Relaxed surfaces of CoNi (R-3m)

Miller indices refer to the conventional cell with roughly a = 2.5 Å, c = 24.2 Å. A slab's termination, or an adsorbate's site, needn't be the most stable one. Unless it was free, the lattice is the bulk crystal's, which may come from another functional.

A (0001) slab (4 Co and 4 Ni atoms, net moment 10.5 μB), relaxed in r2SCAN:
8
Lattice="2.4661 0 0 -1.233 2.1357 0 0 0 28.1432" pbc="T T F"
Ni 0 0 7.033
Co 1.233 0.712 9.025
Co 0 1.424 11.047
Ni 0 0 13.061
Ni 0 1.424 15.082
Co 0 0 17.096
Co 1.233 0.712 19.118
Ni 0 1.424 21.11

A (01-12) slab (10 Co and 10 Ni atoms, net moment 25.9 μB), relaxed in r2SCAN:
20
Lattice="2.4661 0 0 0 8.1966 0 0 0 23.4849" pbc="T T F"
Ni 0 2.955 7.113
Co 1.233 0.884 7.446
Co 0 6.931 7.768
Ni 1.233 4.853 8.033
Ni 1.233 2.611 9.145
Co 0 0.474 9.459
Co 1.233 6.582 9.796
Ni 0 4.481 10.156
Ni 0 2.231 11.226
Co 1.233 0.132 11.574
Co 0 6.21 11.911
Ni 1.233 4.111 12.259
Ni 1.233 1.861 13.329
Co 0 7.956 13.689
Co 1.233 5.868 14.026
Ni 0 3.731 14.34
Ni 0 1.489 15.452
Co 1.233 7.607 15.717
Co 0 5.458 16.039
Ni 1.233 3.387 16.372

A (01-15) slab (12 Co and 12 Ni atoms, net moment 31.1 μB), relaxed in r2SCAN:
24
Lattice="2.4661 0 0 1.233 8.822 0 0 0 24.278" pbc="T T F"
Ni 2.466 1.736 7.067
Co 1.233 3.835 7.223
Co 2.466 6.004 7.389
Ni 1.233 8.106 7.517
Ni 1.233 0.85 8.962
Co 2.466 2.976 9.099
Co 1.233 5.123 9.258
Ni 2.466 7.276 9.445
Ni 2.466 0.02 10.927
Co 1.233 2.162 11.093
Co 2.466 4.303 11.257
Ni 1.233 6.422 11.396
Ni 2.466 7.98 12.882
Co 2.466 1.277 13.021
Co 1.233 3.419 13.185
Ni 2.466 5.56 13.351
Ni 1.233 7.127 14.833
Co 1.233 0.457 15.02
Co 2.466 2.605 15.179
Ni 1.233 4.73 15.316
Ni 2.466 6.296 16.761
Co 1.233 8.398 16.889
Co 1.233 1.746 17.055
Ni 2.466 3.844 17.211

A (01-18) slab (12 Co and 12 Ni atoms, net moment 31.4 μB), relaxed in r2SCAN:
24
Lattice="2.4661 0 0 0 9.8788 0 0 0 24.4887" pbc="T T F"
Ni 0 7.451 7.102
Co 1.233 9.452 7.673
Co 0 1.68 8.237
Ni 1.233 6.148 8.717
Ni 1.233 3.704 8.768
Co 0 8.207 9.331
Co 1.233 0.437 9.897
Ni 0 2.512 10.498
Ni 0 4.977 10.487
Co 1.233 7.022 11.101
Co 0 9.101 11.667
Ni 1.233 1.272 12.234
Ni 1.233 3.74 12.254
Co 0 5.791 12.822
Co 1.233 7.869 13.388
Ni 0 0.036 14.002
Ni 0 2.5 13.991
Co 1.233 4.575 14.592
Co 0 6.685 15.157
Ni 1.233 1.308 15.72
Ni 1.233 8.744 15.772
Co 0 3.333 16.252
Co 1.233 5.439 16.816
Ni 0 7.44 17.387
